Relaxed structures from a DFT study of Ti on Si's site at the Si core of the Frank partial of vacancy type in SiC (P63mc)

They can include metastable forms and reference structures, such as a clean host or a free molecule. Learned potentials proposed many of the starting structures, and made any amorphous part.

The defect in the dipole's cell (C360Si359Ti, charge -2), relaxed in r2SCAN:
720
Lattice="15.9459 -19.0004 0.0069 16.0182 19.0004 0.1043 0 0 12.3107" pbc="T T T"
C 15.938 -9.07 0.031
Si 19.475 -8.433 0.046
C 14.197 -6.484 0.046
C 21.254 -8.997 0.051
Si 24.801 -8.036 0.067
C 19.481 -6.547 0.064
Si 15.983 -5.927 0.061
Si 21.237 -5.862 0.068
C 16.029 -4.058 0.09
C 21.249 -4.003 0.081
C 10.709 -3.706 0.062
Si 17.795 -3.434 0.091
Si 12.549 -3.334 0.093
Si 22.988 -3.312 0.073
C 17.866 -1.564 0.115
Si 16.131 -0.933 0.132
Si 21.341 -0.901 0.107
C 28.135 -0.351 0.109
Si 19.514 1.546 0.14
C 8.986 2.864 0.116
C 14.289 3.41 0.145
C 19.484 3.421 0.118
Si 10.732 3.746 0.145
Si 21.252 3.975 0.11
Si 16.031 4.055 0.129
C 10.688 5.605 0.11
Si 7.118 5.747 0.065
C 21.277 5.846 0.094
C 16.01 5.929 0.108
Si 12.459 6.375 0.11
Si 17.774 6.566 0.1
C 7.129 7.654 0.064
C 12.469 8.253 0.093
C 17.77 8.461 0.085
Si 10.661 8.684 0.085
Si 15.995 9.075 0.086
C 10.665 10.563 0.069
C 12.688 -1.509 0.169
Si 10.979 -0.869 0.223
C 16.11 0.931 0.152
C 21.221 0.918 0.156
Si 14.382 1.55 0.182
C 11.038 0.919 0.28
Si 9.219 1.023 0.391
Si 6.353 0.229 1.225
C 7.999 -3.318 1.408
Si 4.458 -2.308 1.426
C 4.495 -0.358 1.354
C 16.787 -16.754 1.486
C 18.621 -14.2 1.526
C 13.238 -14.033 1.517
Si 15.032 -13.488 1.523
Si 20.407 -13.518 1.55
C 15.046 -11.566 1.547
C 9.732 -11.088 1.53
Si 13.288 -10.818 1.543
C 7.946 -8.385 1.507
Si 11.515 -8.144 1.542
C 6.167 -5.676 1.481
Si 7.971 -5.225 1.465
C 2.633 -2.905 1.457
Si 0.795 0.32 1.45
C 6.349 2.285 1.481
Si 2.663 2.876 1.478
C 20.404 -11.589 1.575
Si 18.61 -10.995 1.563
C 18.6 -9.096 1.579
C 13.269 -8.924 1.557
C 23.926 -8.748 1.603
Si 16.832 -8.454 1.576
Si 22.12 -8.303 1.595
C 16.845 -6.566 1.597
C 22.119 -6.438 1.605
C 11.521 -6.261 1.557
Si 18.612 -5.934 1.605
Si 13.341 -5.829 1.587
Si 23.868 -5.705 1.606
C 18.644 -4.064 1.625
C 13.397 -3.98 1.628
C 23.844 -3.891 1.609
Si 15.183 -3.415 1.634
Si 20.397 -3.4 1.625
Si 9.817 -3.011 1.604
Si 25.49 -2.956 1.604
C 29.126 -2.958 1.605
C 20.48 -1.546 1.645
Si 24.216 -1.072 1.597
C 30.918 -0.311 1.582
C 25.289 0.462 1.557
Si 27.192 0.515 1.585
C 27.373 2.526 1.597
Si 29.185 3.023 1.601
Si 8.036 3.308 1.629
C 22.095 3.352 1.645
Si 23.882 3.789 1.612
C 8.029 5.218 1.616
C 23.935 5.648 1.617
C 18.64 5.93 1.64
Si 25.753 6.01 1.626
Si 9.778 6.098 1.641
Si 15.127 6.535 1.645
Si 20.421 6.498 1.632
C 9.799 7.981 1.626
Si 7.984 8.376 1.606
C 15.124 8.421 1.629
C 20.419 8.387 1.62
Si 23.994 8.72 1.619
Si 13.331 8.941 1.628
Si 18.659 9.071 1.621
C 13.321 10.839 1.612
C 18.644 10.972 1.608
Si 11.512 11.303 1.607
Si 22.204 11.412 1.605
Si 16.861 11.629 1.608
C 11.499 13.215 1.601
C 16.846 13.551 1.594
Si 13.224 14.083 1.601
Si 18.641 14.17 1.585
Si 14.979 16.749 1.582
C 15.273 -1.552 1.672
Si 13.548 -0.914 1.704
Si 18.727 -0.933 1.656
C 13.559 0.927 1.733
C 18.666 0.928 1.679
Si 22.188 1.482 1.691
Si 16.945 1.561 1.688
C 11.675 3.322 1.695
C 16.889 3.439 1.669
Si 13.408 3.99 1.681
Si 18.643 4.05 1.657
C 13.371 5.841 1.652
C 9.948 -1.179 1.792
Si 11.823 1.507 1.793
C 8.762 -0.07 2.039
C 7.282 -0.562 2.609
Si 7.181 -2.512 2.902
Si 3.568 0.304 2.929
C 14.048 -16.692 3.032
Si 15.873 -16.1 3.031
Si 8.849 -7.85 3.046
C 8.834 -5.949 3.022
Si 5.315 -4.95 3.013
C 5.348 -3.005 2.974
C 1.729 -0.327 2.975
C 3.589 2.236 3.008
Si 5.403 2.907 3.03
C 15.918 -14.171 3.058
Si 17.713 -13.556 3.068
Si 12.383 -13.296 3.06
C 17.72 -11.636 3.096
C 12.388 -11.378 3.078
Si 15.944 -10.968 3.091
Si 21.266 -10.884 3.122
Si 10.638 -10.567 3.07
C 15.938 -9.071 3.108
C 21.254 -8.997 3.129
C 10.603 -8.672 3.076
Si 14.18 -8.363 3.102
Si 19.475 -8.432 3.124
Si 24.8 -8.037 3.144
C 14.197 -6.485 3.124
C 19.482 -6.547 3.141
C 24.802 -6.169 3.144
Si 15.983 -5.927 3.138
Si 21.238 -5.861 3.145
Si 10.662 -5.57 3.095
Si 26.522 -5.255 3.145
C 10.709 -3.706 3.14
Si 22.993 -3.307 3.148
C 26.493 -3.33 3.143
Si 28.166 -2.331 3.134
C 23.151 -1.422 3.145
C 28.087 -0.271 3.128
Si 29.967 0.351 3.119
Si 24.459 1.26 3.088
C 24.711 3.101 3.141
Si 26.543 3.319 3.144
C 5.385 4.871 3.081
Si 7.118 5.747 3.143
C 7.129 7.654 3.142
C 10.665 10.563 3.147
C 21.306 10.844 3.146
C 15.977 10.977 3.15
Si 14.178 11.549 3.15
Si 19.541 11.582 3.144
C 14.154 13.485 3.14
C 19.532 13.503 3.126
Si 15.932 14.183 3.132
C 15.913 16.111 3.119
Si 17.732 16.748 3.101
C 16.029 -4.058 3.168
C 21.252 -4.001 3.159
Si 17.796 -3.434 3.169
Si 12.549 -3.334 3.17
C 17.866 -1.565 3.194
C 12.688 -1.509 3.247
Si 16.131 -0.933 3.211
Si 21.351 -0.899 3.182
C 16.109 0.931 3.231
C 21.241 0.919 3.225
Si 19.527 1.543 3.214
C 8.986 2.864 3.193
C 14.289 3.41 3.223
C 19.488 3.419 3.195
Si 10.732 3.746 3.223
Si 21.256 3.968 3.185
Si 16.031 4.055 3.207
C 26.608 5.255 3.159
C 10.688 5.604 3.188
C 21.277 5.842 3.171
C 16.009 5.929 3.186
Si 23.077 6.32 3.157
Si 12.459 6.375 3.188
Si 17.774 6.566 3.178
C 23.077 8.203 3.157
C 12.469 8.252 3.17
C 17.77 8.46 3.163
Si 10.661 8.684 3.163
Si 21.324 8.949 3.157
Si 15.995 9.074 3.164
Si 10.979 -0.869 3.301
Si 14.382 1.55 3.26
C 11.038 0.919 3.358
Si 9.219 1.023 3.468
Si 6.354 0.229 4.303
C 4.497 -0.358 4.432
Si 7.971 -5.225 4.543
C 7.999 -3.318 4.485
C 2.634 -2.905 4.535
Si 4.459 -2.308 4.503
Si 0.792 0.321 4.526
C 16.787 -16.754 4.563
C 18.62 -14.2 4.603
C 13.239 -14.033 4.595
Si 15.033 -13.488 4.602
Si 20.407 -13.518 4.627
C 15.046 -11.567 4.625
C 9.733 -11.095 4.605
Si 18.609 -10.995 4.641
Si 13.288 -10.82 4.62
C 13.269 -8.926 4.634
C 7.947 -8.386 4.584
Si 11.516 -8.144 4.62
C 11.521 -6.261 4.634
C 6.167 -5.676 4.558
C 25.3 0.463 4.63
C 6.349 2.285 4.559
Si 2.664 2.876 4.556
C 20.404 -11.589 4.652
C 18.6 -9.096 4.657
C 23.926 -8.748 4.681
Si 16.832 -8.455 4.653
Si 22.12 -8.303 4.672
C 16.845 -6.566 4.674
C 22.119 -6.438 4.683
Si 18.612 -5.933 4.682
Si 13.341 -5.829 4.665
Si 23.868 -5.704 4.683
C 18.646 -4.064 4.703
C 13.397 -3.98 4.705
C 23.845 -3.89 4.686
Si 15.183 -3.415 4.711
Si 20.399 -3.399 4.701
Si 9.817 -3.011 4.682
Si 25.49 -2.955 4.684
C 29.118 -2.939 4.673
C 15.272 -1.553 4.75
C 20.486 -1.544 4.72
Si 24.222 -1.07 4.674
Si 18.731 -0.933 4.732
C 30.907 -0.309 4.654
Si 27.193 0.528 4.657
C 27.377 2.525 4.68
Si 29.188 3.025 4.681
Si 8.036 3.308 4.707
C 16.89 3.439 4.746
C 22.098 3.35 4.723
Si 23.885 3.785 4.687
Si 18.645 4.048 4.733
C 8.029 5.218 4.694
C 23.936 5.645 4.692
C 13.371 5.841 4.73
C 18.641 5.929 4.717
Si 25.757 6 4.699
Si 9.778 6.098 4.719
Si 15.127 6.534 4.723
Si 20.421 6.496 4.709
C 9.799 7.981 4.704
Si 7.984 8.376 4.683
C 15.124 8.421 4.706
C 20.419 8.386 4.697
Si 23.995 8.719 4.696
Si 13.33 8.941 4.706
Si 18.659 9.071 4.698
C 13.32 10.838 4.69
C 18.645 10.972 4.685
Si 11.512 11.303 4.685
Si 22.205 11.411 4.683
Si 16.862 11.628 4.685
C 11.498 13.217 4.677
C 16.847 13.55 4.671
Si 13.221 14.087 4.675
Si 18.642 14.17 4.662
Si 14.977 16.753 4.657
Si 13.548 -0.914 4.782
C 13.558 0.927 4.811
C 18.674 0.928 4.754
Si 22.198 1.481 4.772
Si 16.95 1.56 4.764
C 11.675 3.322 4.773
Si 13.408 3.99 4.759
C 9.948 -1.179 4.87
Si 11.823 1.507 4.87
C 8.762 -0.07 5.117
C 7.282 -0.562 5.687
Si 7.181 -2.512 5.98
C 1.729 -0.327 6.049
Si 3.568 0.303 6.005
C 14.048 -16.692 6.111
Si 15.873 -16.1 6.11
C 15.918 -14.171 6.136
Si 17.713 -13.556 6.146
Si 12.384 -13.296 6.138
Si 10.638 -10.567 6.145
Si 8.849 -7.85 6.123
C 8.834 -5.949 6.1
Si 5.315 -4.95 6.09
C 5.348 -3.005 6.052
Si 24.463 1.26 6.146
C 3.589 2.236 6.085
Si 5.403 2.907 6.107
C 17.72 -11.636 6.173
C 12.388 -11.377 6.156
Si 15.944 -10.968 6.168
Si 21.266 -10.884 6.199
C 15.938 -9.071 6.186
C 21.254 -8.997 6.206
C 10.603 -8.672 6.152
Si 14.18 -8.363 6.179
Si 19.475 -8.432 6.201
Si 24.8 -8.037 6.222
C 14.197 -6.485 6.201
C 19.482 -6.547 6.219
C 24.803 -6.17 6.221
Si 15.984 -5.927 6.216
Si 21.238 -5.861 6.223
Si 10.662 -5.57 6.172
Si 26.522 -5.255 6.223
C 16.03 -4.058 6.245
C 21.252 -4.001 6.236
C 10.709 -3.706 6.217
Si 17.796 -3.434 6.245
Si 12.549 -3.334 6.248
Si 22.993 -3.308 6.225
C 26.493 -3.331 6.222
Si 28.166 -2.332 6.212
C 23.151 -1.423 6.222
C 28.087 -0.272 6.192
Si 29.968 0.351 6.198
C 24.712 3.102 6.218
Si 26.544 3.32 6.224
C 5.385 4.871 6.159
C 26.608 5.255 6.236
Si 7.118 5.747 6.22
C 21.278 5.842 6.247
Si 23.077 6.321 6.232
C 7.129 7.654 6.22
C 23.077 8.203 6.233
C 12.469 8.252 6.248
C 17.77 8.46 6.24
Si 10.661 8.684 6.241
Si 21.324 8.949 6.233
Si 15.995 9.074 6.242
C 10.665 10.563 6.225
C 21.306 10.844 6.223
C 15.977 10.977 6.227
Si 14.178 11.549 6.225
Si 19.541 11.582 6.221
C 14.154 13.484 6.212
C 19.532 13.504 6.204
Si 15.933 14.183 6.207
C 15.913 16.111 6.193
Si 17.732 16.748 6.176
C 17.867 -1.564 6.269
C 12.688 -1.509 6.324
Si 16.131 -0.933 6.287
Si 21.352 -0.9 6.26
C 16.111 0.931 6.307
C 21.246 0.919 6.305
Si 19.53 1.543 6.292
Si 14.383 1.55 6.337
C 8.986 2.864 6.271
C 14.289 3.41 6.3
C 19.488 3.419 6.272
Si 10.732 3.746 6.301
Si 21.257 3.968 6.261
Si 16.032 4.054 6.284
C 10.688 5.604 6.265
C 16.009 5.929 6.263
Si 12.459 6.375 6.265
Si 17.774 6.566 6.255
Si 10.979 -0.869 6.379
C 11.037 0.919 6.436
Si 9.219 1.023 6.546
Si 6.353 0.229 7.381
C 4.495 -0.358 7.509
C 16.787 -16.754 7.642
C 6.167 -5.676 7.636
Si 7.971 -5.225 7.621
C 7.999 -3.318 7.563
C 2.633 -2.905 7.612
Si 4.458 -2.308 7.581
Si 0.795 0.32 7.601
C 6.349 2.285 7.636
Si 2.663 2.876 7.634
C 18.621 -14.2 7.681
C 13.238 -14.033 7.674
Si 15.033 -13.487 7.68
Si 20.407 -13.518 7.705
C 15.046 -11.566 7.703
C 20.404 -11.589 7.73
C 9.732 -11.088 7.68
Si 18.61 -10.995 7.718
Si 13.289 -10.818 7.697
C 18.6 -9.096 7.734
C 13.269 -8.924 7.712
Si 16.832 -8.454 7.73
C 7.946 -8.385 7.662
Si 22.12 -8.303 7.75
Si 11.515 -8.144 7.697
C 11.521 -6.261 7.712
Si 13.341 -5.829 7.742
C 29.126 -2.959 7.741
C 30.919 -0.311 7.726
C 25.294 0.46 7.699
Si 27.195 0.515 7.729
C 16.846 13.551 7.749
Si 13.224 14.082 7.748
Si 18.641 14.17 7.74
Si 14.979 16.749 7.731
C 23.926 -8.748 7.759
C 16.845 -6.566 7.752
C 22.119 -6.439 7.76
Si 18.612 -5.934 7.76
Si 23.868 -5.706 7.76
C 18.645 -4.064 7.78
C 13.397 -3.98 7.783
C 23.844 -3.892 7.762
Si 15.183 -3.415 7.789
Si 20.398 -3.399 7.778
Si 9.817 -3.011 7.76
Si 25.491 -2.958 7.763
C 15.273 -1.552 7.827
C 20.482 -1.545 7.796
Si 24.218 -1.075 7.752
Si 18.729 -0.933 7.808
C 18.673 0.928 7.83
Si 16.949 1.561 7.84
C 27.374 2.526 7.763
Si 29.186 3.024 7.761
Si 8.036 3.308 7.785
C 16.89 3.439 7.823
C 22.096 3.353 7.801
Si 23.883 3.791 7.761
Si 13.409 3.99 7.836
Si 18.644 4.049 7.81
C 8.029 5.218 7.771
C 23.935 5.649 7.767
C 13.371 5.841 7.808
C 18.641 5.929 7.795
Si 25.754 6.011 7.772
Si 9.778 6.098 7.797
Si 15.127 6.534 7.8
Si 20.421 6.498 7.785
C 9.799 7.981 7.782
Si 7.984 8.376 7.761
C 15.124 8.421 7.784
C 20.419 8.386 7.774
Si 23.994 8.721 7.772
Si 13.331 8.941 7.783
Si 18.659 9.071 7.776
C 13.321 10.839 7.767
C 18.644 10.972 7.763
Si 11.512 11.303 7.762
Si 22.204 11.412 7.76
Si 16.861 11.629 7.763
C 11.499 13.215 7.755
C 9.948 -1.179 7.948
Si 13.548 -0.914 7.859
C 13.559 0.927 7.888
Si 11.823 1.507 7.948
Si 22.192 1.486 7.86
C 11.676 3.322 7.85
C 8.762 -0.07 8.195
C 7.282 -0.562 8.764
C 5.348 -3.005 9.13
Si 7.181 -2.512 9.057
C 1.727 -0.327 9.128
Si 3.566 0.303 9.084
C 14.043 -16.695 9.19
Si 15.87 -16.102 9.188
C 15.918 -14.171 9.214
Si 17.714 -13.557 9.223
Si 12.384 -13.289 9.215
C 12.39 -11.372 9.233
Si 15.946 -10.965 9.246
Si 10.638 -10.566 9.223
C 10.603 -8.672 9.23
Si 8.848 -7.85 9.201
C 8.834 -5.948 9.177
Si 10.662 -5.571 9.25
Si 5.314 -4.95 9.168
C 28.138 -0.351 9.208
Si 24.437 1.273 9.189
C 3.588 2.236 9.163
Si 5.403 2.907 9.185
C 5.385 4.871 9.236
C 17.721 -11.636 9.251
Si 21.266 -10.884 9.277
C 15.938 -9.07 9.263
C 21.254 -8.997 9.284
Si 14.18 -8.362 9.257
Si 19.475 -8.433 9.279
Si 24.801 -8.036 9.3
C 14.197 -6.484 9.279
C 19.481 -6.548 9.296
C 24.803 -6.169 9.3
Si 15.983 -5.927 9.293
Si 21.237 -5.863 9.301
Si 26.523 -5.254 9.301
C 16.029 -4.058 9.323
C 21.25 -4.003 9.314
C 10.709 -3.706 9.295
Si 17.796 -3.434 9.323
Si 12.549 -3.334 9.326
Si 22.989 -3.314 9.3
C 26.498 -3.33 9.298
Si 28.181 -2.341 9.276
C 17.866 -1.564 9.347
C 23.136 -1.433 9.292
Si 21.345 -0.902 9.337
Si 29.969 0.334 9.271
C 8.986 2.864 9.349
C 24.706 3.107 9.293
C 19.486 3.42 9.35
Si 26.536 3.356 9.299
Si 21.253 3.974 9.338
C 26.603 5.279 9.304
C 10.688 5.605 9.343
Si 7.118 5.747 9.298
C 21.277 5.846 9.325
C 16.01 5.929 9.341
Si 23.078 6.321 9.311
Si 12.459 6.375 9.343
Si 17.775 6.566 9.332
C 7.129 7.654 9.297
C 23.078 8.203 9.311
C 12.469 8.253 9.326
C 17.77 8.461 9.318
Si 10.661 8.684 9.318
Si 21.324 8.949 9.311
Si 15.995 9.075 9.319
C 10.665 10.563 9.302
C 21.306 10.844 9.301
C 15.977 10.977 9.305
Si 14.177 11.551 9.303
Si 19.541 11.582 9.299
C 14.153 13.487 9.291
C 19.531 13.504 9.282
Si 15.932 14.184 9.286
C 15.912 16.111 9.272
Si 17.731 16.748 9.255
C 12.688 -1.509 9.402
Si 16.131 -0.933 9.365
C 16.11 0.931 9.384
C 21.238 0.92 9.384
Si 19.523 1.545 9.37
Si 14.382 1.55 9.414
C 14.289 3.41 9.378
Si 10.732 3.746 9.378
Si 16.032 4.055 9.361
Si 10.979 -0.869 9.456
C 11.038 0.919 9.513
Si 9.219 1.023 9.623
Si 6.353 0.229 10.458
C 7.999 -3.318 10.641
C 4.495 -0.358 10.587
C 16.786 -16.755 10.719
C 7.946 -8.385 10.74
C 6.166 -5.676 10.714
Si 7.971 -5.225 10.698
C 2.632 -2.905 10.69
Si 4.458 -2.308 10.659
Si 0.791 0.319 10.681
C 6.349 2.285 10.714
Si 2.663 2.876 10.712
C 18.62 -14.201 10.759
C 13.25 -14.015 10.751
Si 15.038 -13.479 10.757
Si 20.407 -13.518 10.783
C 15.05 -11.56 10.78
C 20.404 -11.589 10.808
C 9.732 -11.089 10.76
Si 18.609 -10.995 10.796
Si 13.29 -10.816 10.775
C 18.6 -9.096 10.812
C 13.269 -8.923 10.79
C 23.926 -8.748 10.836
Si 16.831 -8.454 10.808
Si 22.12 -8.303 10.828
Si 11.515 -8.144 10.775
C 16.844 -6.566 10.83
C 22.119 -6.438 10.838
C 11.521 -6.261 10.789
Si 18.611 -5.934 10.837
Si 13.341 -5.829 10.82
Si 23.869 -5.704 10.839
C 23.844 -3.888 10.841
Si 9.817 -3.011 10.837
Si 25.495 -2.952 10.84
C 29.122 -2.947 10.829
Si 24.175 -1.091 10.829
C 30.911 -0.315 10.809
C 25.15 0.459 10.775
Ti 27.161 0.553 10.809
C 27.363 2.66 10.838
Si 29.185 3.044 10.837
Si 23.88 3.785 10.843
C 8.029 5.218 10.849
C 23.934 5.646 10.847
Si 7.984 8.376 10.839
C 13.321 10.839 10.845
C 18.644 10.972 10.841
Si 11.512 11.304 10.84
Si 22.204 11.412 10.838
Si 16.861 11.629 10.841
C 11.499 13.216 10.833
C 16.845 13.551 10.827
Si 13.222 14.087 10.83
Si 18.641 14.17 10.818
Si 14.977 16.748 10.812
C 18.644 -4.064 10.858
C 13.397 -3.98 10.86
Si 15.183 -3.415 10.866
Si 20.397 -3.4 10.857
C 15.273 -1.552 10.904
C 20.48 -1.546 10.875
Si 13.548 -0.914 10.937
Si 18.727 -0.932 10.887
C 18.668 0.928 10.908
Si 22.153 1.499 10.947
Si 16.946 1.561 10.918
Si 8.036 3.307 10.862
C 11.676 3.322 10.928
C 16.889 3.439 10.901
C 22.087 3.361 10.88
Si 13.409 3.99 10.914
Si 18.643 4.05 10.889
C 13.371 5.841 10.885
C 18.641 5.93 10.873
Si 25.753 6.009 10.854
Si 9.778 6.098 10.875
Si 15.128 6.535 10.878
Si 20.421 6.498 10.864
C 9.799 7.981 10.859
C 15.124 8.421 10.861
C 20.419 8.387 10.852
Si 23.994 8.721 10.851
Si 13.331 8.942 10.861
Si 18.659 9.071 10.854
C 9.948 -1.179 11.025
C 13.559 0.927 10.965
Si 11.823 1.507 11.025
C 8.762 -0.07 11.273
C 7.282 -0.562 11.842
Si 7.181 -2.512 12.135
Si 5.314 -4.95 12.246
C 5.348 -3.005 12.207
C 1.727 -0.327 12.207
Si 3.566 0.303 12.161
C 3.588 2.236 12.241
C 14.043 -16.696 12.264
Si 15.87 -16.102 12.264
C 15.918 -14.171 12.291
Si 17.714 -13.557 12.302
Si 12.384 -13.289 12.293
C 17.721 -11.636 12.329
C 12.39 -11.372 12.311
Si 15.946 -10.965 12.324
Si 10.638 -10.567 12.303
C 10.603 -8.672 12.308
Si 14.18 -8.362 12.335
Si 8.848 -7.85 12.279
C 8.834 -5.948 12.255
Si 10.662 -5.57 12.328
Si 24.418 1.273 12.343
Si 5.403 2.907 12.262
C 5.385 4.871 12.314
Si 17.73 16.748 12.333
Si 21.266 -10.884 12.355
C 24.803 -6.169 12.377
Si 26.523 -5.254 12.378
C 26.497 -3.331 12.378
Si 28.18 -2.34 12.38
C 23.135 -1.428 12.384
Si 29.968 0.334 12.357
C 24.706 3.107 12.376
Si 26.536 3.355 12.382
C 26.602 5.278 12.402
Si 23.078 6.321 12.39
C 23.078 8.203 12.389
Si 21.324 8.949 12.39
C 21.306 10.844 12.379
C 15.977 10.977 12.383
Si 14.177 11.551 12.381
Si 19.541 11.582 12.377
C 14.153 13.487 12.371
C 19.531 13.504 12.36
Si 15.932 14.184 12.365
C 15.912 16.111 12.351
